Relaxed structures: Hg0.375Mg0.625Te/Hg0.1875Cd0.8125S0.4375Te0.5625 on Hg0.3125Mg0.6875Te(001)

Each layer is strained to the substrate's lattice, and an alloy is one quasirandom cell.

Bulk Hg0.375Mg0.625Te, strained in its (001) plane (6 Hg, 10 Mg and 16 Te atoms), relaxed in r2SCAN+rVV10:
32
Lattice="9.1627 0 0 0 9.1627 0 0 0 12.9703" pbc="T T T"
Mg 4.58 0.001 0.797
Mg -0.001 4.58 0.816
Mg 4.58 4.581 0.799
Hg 0 9.154 0.79
Te 2.293 4.632 2.395
Te 6.869 4.633 2.394
Te 2.319 9.131 2.426
Te 6.843 9.131 2.425
Hg 2.296 2.305 4.026
Hg 6.867 2.305 4.026
Mg 2.292 6.872 4.062
Mg 6.871 6.872 4.062
Te 0 6.869 5.639
Te 0 2.298 5.672
Te 4.582 2.309 5.695
Te 4.582 6.828 5.651
Hg 0 4.59 7.33
Mg 4.582 4.584 7.304
Hg 4.582 9.142 7.298
Hg 0 9.157 7.303
Te 2.333 4.58 8.951
Te 6.831 4.58 8.952
Te 2.29 9.16 8.97
Te 6.873 9.161 8.97
Mg 2.293 2.292 10.548
Mg 6.87 2.292 10.548
Mg 2.294 6.869 10.545
Mg 6.868 6.87 10.546
Te 0 2.326 12.137
Te 0 6.824 12.122
Te 4.581 2.29 12.165
Te 4.581 6.874 12.158

Bulk Hg0.1875Cd0.8125S0.4375Te0.5625, strained in its (001) plane (13 Cd, 3 Hg, 7 S and 9 Te atoms), relaxed in r2SCAN+rVV10:
32
Lattice="9.1627 0 0 0 9.1627 0 0 0 11.6773" pbc="T T T"
Hg 0.017 4.407 0.578
Cd 4.56 4.582 0.716
Cd 0.169 0.158 0.773
Cd 4.38 9.16 0.989
Te 6.92 0.047 2.243
S 2.209 0.057 2.334
Te 2.242 4.541 2.317
Te 6.913 4.529 2.282
Cd 2.102 7.034 3.703
Cd 7.074 6.899 3.797
Cd 2.256 2.147 3.859
Cd 6.894 2.249 3.954
S 4.555 2.176 5.113
Te 4.563 6.936 5.139
S 0.018 2.209 5.161
S 0.032 6.958 5.203
Cd 4.576 4.384 6.373
Hg 9.156 4.562 6.398
Cd 9.153 0.025 6.527
Cd 4.591 0.149 6.694
S 2.245 0.065 7.845
S 6.92 0.069 7.885
Te 2.283 4.549 7.959
Te 6.871 4.534 7.997
Cd 2.278 7.09 9.229
Cd 6.881 7.093 9.298
Hg 2.174 2.136 9.419
Cd 7.056 2.087 9.47
S 0.031 2.185 10.886
Te 4.581 2.191 10.904
Te 0.028 6.938 10.9
Te 4.549 6.967 10.892

A superlattice of the two layers (20 Cd, 13 Hg, 15 Mg, 11 S and 37 Te atoms), relaxed in r2SCAN:
96
Lattice="9.1627 0 0 0 9.1627 0 0 0 37.0041" pbc="T T T"
Mg 4.578 0.201 0.749
Mg 0.045 4.57 0.652
Mg 4.541 4.372 0.798
Hg 0.01 0.009 0.969
Te 6.9 4.605 2.273
Te 6.795 0 2.421
Te 2.26 4.603 2.357
Te 2.376 9.16 2.442
Hg 2.259 2.34 4.044
Hg 6.905 2.368 4.002
Mg 2.313 6.844 4.008
Mg 6.851 6.828 3.971
Te 4.592 6.827 5.605
Te 9.154 6.864 5.557
Te 4.592 2.327 5.661
Te 9.151 2.285 5.695
Hg 0 4.62 7.298
Mg 4.582 4.598 7.272
Hg 9.159 9.107 7.292
Hg 4.584 9.155 7.262
Te 2.336 4.577 8.919
Te 6.826 4.577 8.919
Te 2.296 9.143 8.954
Te 6.866 9.143 8.955
Mg 2.294 2.293 10.522
Mg 6.869 2.291 10.515
Mg 2.299 6.845 10.532
Mg 6.862 6.847 10.523
Te 4.587 2.297 12.126
Te 9.157 2.32 12.105
Te 9.156 6.794 12.094
Te 4.587 6.856 12.127
Mg 4.612 4.577 13.745
Hg -0.001 9.136 13.725
Mg 4.586 9.159 13.696
Mg 9.131 4.558 13.775
Te 2.3 4.639 15.292
Te 2.337 9.111 15.332
Te 6.828 9.095 15.349
Te 6.86 4.612 15.398
Hg 2.336 2.314 16.898
Hg 6.824 2.235 16.999
Mg 2.288 6.853 16.981
Mg 6.869 6.878 17.052
Te 0.037 2.252 18.545
Te 0.031 6.901 18.59
Te 4.544 6.903 18.606
Te 4.538 2.281 18.67
Hg 0.011 4.536 20.174
Cd 0.178 0.022 20.273
Cd 4.562 4.618 20.27
Cd 4.389 9.145 20.339
Te 6.892 0.027 21.712
S 2.255 0.026 21.8
Te 2.257 4.573 21.892
Te 6.897 4.571 21.861
Cd 2.259 2.118 23.347
Cd 2.132 7.065 23.275
Cd 6.894 2.229 23.448
Cd 7.047 6.945 23.377
S 0.021 2.196 24.678
S 4.555 2.171 24.65
S 0.033 6.977 24.753
Te 4.561 6.951 24.753
Cd 4.572 4.369 25.936
Hg 9.159 4.547 25.948
Cd 9.159 0.037 26.097
Cd 4.586 0.178 26.281
S 2.24 0.074 27.447
S 6.924 0.078 27.472
Te 2.278 4.553 27.54
Te 6.875 4.534 27.566
Cd 2.275 7.095 28.837
Cd 6.879 7.096 28.885
Hg 2.173 2.149 29.025
Cd 7.057 2.094 29.063
S 0.023 2.173 30.504
Te 4.584 2.179 30.518
Te 0.019 6.956 30.513
Te 4.553 6.991 30.506
Hg 0.003 4.411 31.848
Cd 4.564 4.586 31.976
Cd 0.15 0.162 32.103
Cd 4.401 0.006 32.323
Te 6.925 0.054 33.643
Te 2.241 4.542 33.568
Te 6.906 4.534 33.558
S 2.208 0.064 33.677
Cd 2.1 7.005 35.015
Cd 2.231 2.189 35.166
Cd 7.067 6.858 35.152
Cd 6.92 2.311 35.304
S 4.541 2.286 36.487
S 0.045 6.823 36.546
Te 4.543 6.873 36.481
S 0.036 2.329 36.557
